Relaxed structures from a DFT study of CH3NH2 adsorbed on Ni/Si-terminated NiSi(010) (axes b < a < c)

They can include metastable forms and reference structures, such as a clean host or a free molecule. Learned potentials proposed many of the starting structures, and made any amorphous part.

A slab (CH5NNi40Si40), relaxed in rev-vdW-DF2 with the first 32 atoms held:
87
Lattice="11.2008 0 0 -5.6004 10.3126 0 0 0 25" pbc="T T F"
Ni 1.742 0.04 6
Ni 7.342 0.04 6
Si -0.473 0.931 6
Si 5.128 0.931 6
Ni 1.058 2.618 6
Ni 6.659 2.618 6
Si 3.273 3.509 6
Si 8.873 3.509 6
Ni 1.742 5.196 6
Ni 7.343 5.196 6
Si -0.473 6.087 6
Si 5.128 6.087 6
Ni 1.058 7.774 6
Ni 6.659 7.774 6
Si -2.328 8.666 6
Si 3.273 8.666 6
Si 2.328 1.647 7.682
Si 7.928 1.647 7.682
Ni -1.058 2.538 7.682
Ni 4.542 2.538 7.682
Si 0.473 4.225 7.682
Si 6.073 4.225 7.682
Ni -1.742 5.117 7.682
Ni 3.858 5.117 7.682
Si -3.273 6.803 7.682
Si 2.328 6.803 7.682
Ni -1.058 7.695 7.682
Ni 4.542 7.695 7.682
Si 0.473 9.382 7.682
Si 6.073 9.382 7.682
Ni -1.742 10.273 7.682
Ni 3.858 10.273 7.682
Si 5.152 0.941 9.341
Si 3.273 3.526 9.344
Ni 1.745 5.208 9.344
Ni 7.354 5.201 9.345
Si -0.465 6.095 9.339
Si 5.147 6.089 9.339
Ni 1.055 7.785 9.348
Ni 6.649 7.788 9.349
Si -2.346 8.67 9.347
Ni 1.727 0.05 9.4
Ni 7.353 0.051 9.373
Si -0.485 0.949 9.366
Ni 1.052 2.63 9.372
Ni 6.672 2.631 9.359
Si 8.879 3.499 9.368
Si 3.266 8.677 9.354
Si 2.402 1.683 11.01
Ni 4.564 2.562 11.002
Si 0.448 4.241 11.02
Si 6.095 4.236 11.045
Ni -1.738 5.126 11.007
Ni 3.891 5.131 11.011
Si -3.282 6.794 11.035
Si 2.324 6.784 11.034
Ni -1.093 7.678 11.014
Ni 4.515 7.684 11.014
Si 0.439 9.354 11.024
Ni -1.717 10.277 11.002
Si 7.931 1.654 11.075
Ni -1.09 2.551 11.107
Si 6.035 9.35 11.054
Ni 3.874 10.284 11.07
Ni 1.781 0.087 12.487
Ni 1.129 2.693 12.529
Ni 7.305 0.043 12.552
Si 5.208 0.922 12.644
Si -0.312 0.959 12.629
Ni 6.662 2.671 12.614
Ni 1.736 5.211 12.57
Ni 7.321 5.26 12.61
Ni 1.014 7.771 12.564
Ni 6.66 7.808 12.592
Si 3.131 8.602 12.636
Si 3.261 3.516 12.684
Si 8.793 3.562 12.716
Si -0.424 6.027 12.689
Si 5.181 6.081 12.685
Si -2.407 8.644 12.653
H 9.145 1.211 14.342
N 10.091 0.786 14.406
H 4.328 10.092 14.578
H -0.176 2.468 15.278
H 0.664 0.913 15.541
C -0.317 1.402 15.504
H 10.361 1.286 16.462

A slab (CH5NNi40Si40), relaxed in rev-vdW-DF2 with the first 32 atoms held:
87
Lattice="11.2008 0 0 -5.6004 10.3126 0 0 0 25" pbc="T T F"
Ni 1.742 0.04 6
Ni 7.342 0.04 6
Si -0.473 0.931 6
Si 5.128 0.931 6
Ni 1.058 2.618 6
Ni 6.659 2.618 6
Si 3.273 3.509 6
Si 8.873 3.509 6
Ni 1.742 5.196 6
Ni 7.343 5.196 6
Si -0.473 6.087 6
Si 5.128 6.087 6
Ni 1.058 7.774 6
Ni 6.659 7.774 6
Si -2.328 8.666 6
Si 3.273 8.666 6
Si 2.328 1.647 7.682
Si 7.928 1.647 7.682
Ni -1.058 2.538 7.682
Ni 4.542 2.538 7.682
Si 0.473 4.225 7.682
Si 6.073 4.225 7.682
Ni -1.742 5.117 7.682
Ni 3.858 5.117 7.682
Si -3.273 6.803 7.682
Si 2.328 6.803 7.682
Ni -1.058 7.695 7.682
Ni 4.542 7.695 7.682
Si 0.473 9.382 7.682
Si 6.073 9.382 7.682
Ni -1.742 10.273 7.682
Ni 3.858 10.273 7.682
Si -0.447 0.942 9.339
Si 8.872 3.526 9.341
Ni 1.755 5.2 9.343
Ni 7.345 5.208 9.343
Si -0.454 6.092 9.339
Si 5.137 6.093 9.338
Ni 6.656 7.785 9.347
Si 3.254 8.669 9.347
Ni 1.754 0.052 9.375
Ni 7.326 0.05 9.401
Si 5.114 0.949 9.367
Ni 1.073 2.631 9.358
Ni 6.651 2.63 9.371
Si 3.28 3.497 9.369
Ni 1.049 7.788 9.352
Si -2.332 8.678 9.357
Si 8.004 1.687 11.008
Ni -1.038 2.564 10.997
Si 0.492 4.24 11.041
Si 6.053 4.237 11.024
Ni -1.711 5.132 11.005
Ni 3.866 5.119 11.007
Si -3.28 6.782 11.034
Si 2.326 6.786 11.031
Ni -1.089 7.686 11.027
Ni 4.511 7.675 11.01
Si 6.037 9.354 11.022
Ni 3.883 10.278 10.996
Si 2.328 1.657 11.079
Ni 4.513 2.547 11.117
Si 0.436 9.35 11.056
Ni -1.723 10.289 11.078
Ni 7.391 0.088 12.483
Ni 6.743 2.696 12.537
Ni 1.696 0.05 12.554
Si -0.401 0.925 12.642
Si 5.303 0.963 12.637
Ni 1.05 2.676 12.61
Ni 7.34 5.21 12.572
Ni 1.719 5.258 12.61
Ni 1.065 7.798 12.58
Ni 6.608 7.771 12.565
Si -2.486 8.616 12.623
Si 3.197 8.639 12.649
Si 8.876 3.521 12.689
Si 3.187 3.558 12.72
Si 5.177 6.023 12.688
Si -0.422 6.075 12.687
H 3.514 0.657 14.322
N 4.527 0.85 14.446
H 4.603 1.8 14.837
H -0.648 9.16 14.958
H 6.226 0.021 15.389
C -0.459 10.164 15.361
H -0.892 10.252 16.366

A slab (CH5NNi40Si40), relaxed in rev-vdW-DF2 with the first 32 atoms held:
87
Lattice="11.2008 0 0 -5.6004 10.3126 0 0 0 25" pbc="T T F"
Ni 1.742 0.04 6
Ni 7.342 0.04 6
Si -0.473 0.931 6
Si 5.128 0.931 6
Ni 1.058 2.618 6
Ni 6.659 2.618 6
Si 3.273 3.509 6
Si 8.873 3.509 6
Ni 1.742 5.196 6
Ni 7.343 5.196 6
Si -0.473 6.087 6
Si 5.128 6.087 6
Ni 1.058 7.774 6
Ni 6.659 7.774 6
Si -2.328 8.666 6
Si 3.273 8.666 6
Si 2.328 1.647 7.682
Si 7.928 1.647 7.682
Ni -1.058 2.538 7.682
Ni 4.542 2.538 7.682
Si 0.473 4.225 7.682
Si 6.073 4.225 7.682
Ni -1.742 5.117 7.682
Ni 3.858 5.117 7.682
Si -3.273 6.803 7.682
Si 2.328 6.803 7.682
Ni -1.058 7.695 7.682
Ni 4.542 7.695 7.682
Si 0.473 9.382 7.682
Si 6.073 9.382 7.682
Ni -1.742 10.273 7.682
Ni 3.858 10.273 7.682
Si -0.448 0.941 9.341
Si 8.873 3.526 9.343
Ni 1.754 5.202 9.345
Ni 7.346 5.208 9.344
Si -0.453 6.088 9.339
Si 5.136 6.095 9.339
Ni 1.049 7.788 9.349
Ni 6.655 7.785 9.348
Si 3.254 8.67 9.347
Ni 1.752 0.051 9.373
Ni 7.327 0.05 9.4
Si 5.116 0.949 9.366
Ni 1.072 2.631 9.359
Ni 6.652 2.63 9.372
Si 3.278 3.499 9.368
Si -2.335 8.677 9.354
Si 8.003 1.683 11.009
Ni -1.036 2.563 11.002
Si 0.494 4.237 11.044
Si 6.049 4.241 11.02
Ni -1.709 5.13 11.011
Ni 3.862 5.125 11.006
Si -3.276 6.784 11.034
Si 2.319 6.793 11.035
Ni -1.086 7.683 11.014
Ni 4.508 7.677 11.014
Si 6.04 9.353 11.024
Ni 3.884 10.277 11.003
Si 2.33 1.655 11.076
Ni 4.511 2.551 11.107
Si 0.433 9.35 11.053
Ni -1.727 10.284 11.07
Ni 7.381 0.087 12.486
Ni 6.73 2.693 12.529
Ni 1.705 0.043 12.552
Si -0.391 0.923 12.643
Si 5.288 0.959 12.628
Ni 1.062 2.672 12.614
Ni 7.336 5.211 12.57
Ni 1.721 5.26 12.611
Ni 1.058 7.808 12.591
Ni 6.614 7.77 12.564
Si -2.469 8.601 12.636
Si 8.862 3.516 12.685
Si 3.194 3.562 12.718
Si 5.176 6.025 12.689
Si -0.42 6.08 12.685
Si 3.193 8.644 12.652
H 3.55 1.213 14.346
N 4.494 0.784 14.407
H -1.272 10.09 14.575
H 5.428 2.461 15.285
H 6.275 0.908 15.532
C 5.292 1.394 15.505
H 4.775 1.27 16.465

A slab (CH5NNi40Si40), relaxed in rev-vdW-DF2 with the first 32 atoms held:
87
Lattice="11.2008 0 0 -5.6004 10.3126 0 0 0 25" pbc="T T F"
Ni 1.742 0.04 6
Ni 7.342 0.04 6
Si -0.473 0.931 6
Si 5.128 0.931 6
Ni 1.058 2.618 6
Ni 6.659 2.618 6
Si 3.273 3.509 6
Si 8.873 3.509 6
Ni 1.742 5.196 6
Ni 7.343 5.196 6
Si -0.473 6.087 6
Si 5.128 6.087 6
Ni 1.058 7.774 6
Ni 6.659 7.774 6
Si -2.328 8.666 6
Si 3.273 8.666 6
Si 2.328 1.647 7.682
Si 7.928 1.647 7.682
Ni -1.058 2.538 7.682
Ni 4.542 2.538 7.682
Si 0.473 4.225 7.682
Si 6.073 4.225 7.682
Ni -1.742 5.117 7.682
Ni 3.858 5.117 7.682
Si -3.273 6.803 7.682
Si 2.328 6.803 7.682
Ni -1.058 7.695 7.682
Ni 4.542 7.695 7.682
Si 0.473 9.382 7.682
Si 6.073 9.382 7.682
Ni -1.742 10.273 7.682
Ni 3.858 10.273 7.682
Ni 7.354 0.045 9.345
Ni 1.745 0.052 9.344
Si -0.465 0.939 9.339
Si 5.147 0.932 9.339
Ni 1.055 2.629 9.348
Ni 6.649 2.632 9.349
Si 8.854 3.514 9.347
Si -0.449 6.098 9.341
Si -2.328 8.682 9.343
Si 3.266 3.521 9.354
Ni 1.752 5.208 9.373
Ni 7.327 5.207 9.4
Si 5.116 6.106 9.366
Ni 1.071 7.788 9.359
Ni 6.652 7.786 9.372
Si 3.278 8.656 9.367
Si 2.325 1.628 11.034
Si 7.919 1.637 11.035
Ni -1.093 2.521 11.014
Ni 4.514 2.527 11.014
Si 0.439 4.197 11.024
Ni -1.717 5.121 11.003
Si -3.198 6.839 11.01
Ni -1.037 7.719 11.002
Si 0.494 9.393 11.044
Si 6.049 9.398 11.02
Ni -1.709 10.287 11.01
Ni 3.862 10.282 11.006
Si 6.034 4.194 11.053
Ni 3.873 5.129 11.07
Si 2.33 6.811 11.076
Ni 4.511 7.708 11.107
Ni 7.38 5.245 12.488
Ni 6.73 7.85 12.528
Ni 1.736 0.055 12.569
Ni 7.32 0.105 12.611
Ni 1.014 2.614 12.564
Ni 6.658 2.652 12.592
Si 3.132 3.446 12.636
Ni 1.705 5.199 12.552
Si -0.391 6.079 12.643
Si 5.287 6.117 12.629
Ni 1.061 7.828 12.614
Si -0.424 0.87 12.689
Si 5.179 0.925 12.685
Si 8.792 3.488 12.653
Si -2.338 8.673 12.685
Si 3.193 8.72 12.715
H 3.536 6.366 14.334
N 4.485 5.951 14.406
H 4.333 4.945 14.586
H 5.389 7.654 15.267
H 6.256 6.116 15.542
C 5.267 6.588 15.501
H 4.744 6.469 16.459

A slab (CH5NNi40Si40), relaxed in rev-vdW-DF2 with the first 32 atoms held:
87
Lattice="11.2008 0 0 -5.6004 10.3126 0 0 0 25" pbc="T T F"
Ni 1.742 0.04 6
Ni 7.342 0.04 6
Si -0.473 0.931 6
Si 5.128 0.931 6
Ni 1.058 2.618 6
Ni 6.659 2.618 6
Si 3.273 3.509 6
Si 8.873 3.509 6
Ni 1.742 5.196 6
Ni 7.343 5.196 6
Si -0.473 6.087 6
Si 5.128 6.087 6
Ni 1.058 7.774 6
Ni 6.659 7.774 6
Si -2.328 8.666 6
Si 3.273 8.666 6
Si 2.328 1.647 7.682
Si 7.928 1.647 7.682
Ni -1.058 2.538 7.682
Ni 4.542 2.538 7.682
Si 0.473 4.225 7.682
Si 6.073 4.225 7.682
Ni -1.742 5.117 7.682
Ni 3.858 5.117 7.682
Si -3.273 6.803 7.682
Si 2.328 6.803 7.682
Ni -1.058 7.695 7.682
Ni 4.542 7.695 7.682
Si 0.473 9.382 7.682
Si 6.073 9.382 7.682
Ni -1.742 10.273 7.682
Ni 3.858 10.273 7.682
Si 5.141 0.934 9.343
Si -0.464 0.952 9.348
Ni 1.052 2.634 9.344
Ni 6.662 2.63 9.345
Si 3.247 3.509 9.338
Si 5.154 6.1 9.332
Si 3.261 8.675 9.345
Ni 1.74 0.064 9.377
Ni 7.342 0.051 9.359
Si 8.876 3.511 9.357
Ni 1.736 5.199 9.374
Ni 7.357 5.203 9.353
Si -0.462 6.076 9.358
Ni 1.05 7.785 9.351
Ni 6.663 7.79 9.358
Si -2.337 8.678 9.352
Ni 4.526 2.547 10.979
Si 6.069 4.216 11.023
Ni -1.71 5.099 11.048
Ni 3.882 5.134 10.977
Si -3.251 6.778 11.045
Si 2.343 6.818 11.022
Ni -1.068 7.693 11.018
Ni 4.523 7.703 11.019
Si 0.451 9.381 11.038
Si 6.064 9.364 11.031
Ni -1.739 10.301 11.02
Ni 3.869 10.292 11.006
Si 2.306 1.699 11.097
Si 7.912 1.653 11.051
Ni -1.083 2.535 11.058
Si 0.503 4.144 11.094
Ni 1.794 5.239 12.546
Ni 1.752 0.05 12.562
Ni 7.325 0.075 12.579
Si -0.357 0.903 12.618
Ni 6.615 2.658 12.593
Ni 7.316 5.221 12.582
Si -0.357 6.075 12.636
Ni 1.071 7.818 12.575
Ni 6.658 7.793 12.568
Si 5.183 0.912 12.662
Si 3.305 3.527 12.668
Si 8.754 3.475 12.699
Si 5.185 6.061 12.652
Si -2.405 8.628 12.652
Si 3.2 8.662 12.664
Ni 1.148 2.665 12.813
H -0.457 3.07 14.804
N 0.571 3.092 14.76
H 0.835 4.071 14.921
H 0.855 1.187 15.62
H 2.248 2.283 15.749
C 1.154 2.226 15.81
H 0.828 2.522 16.82
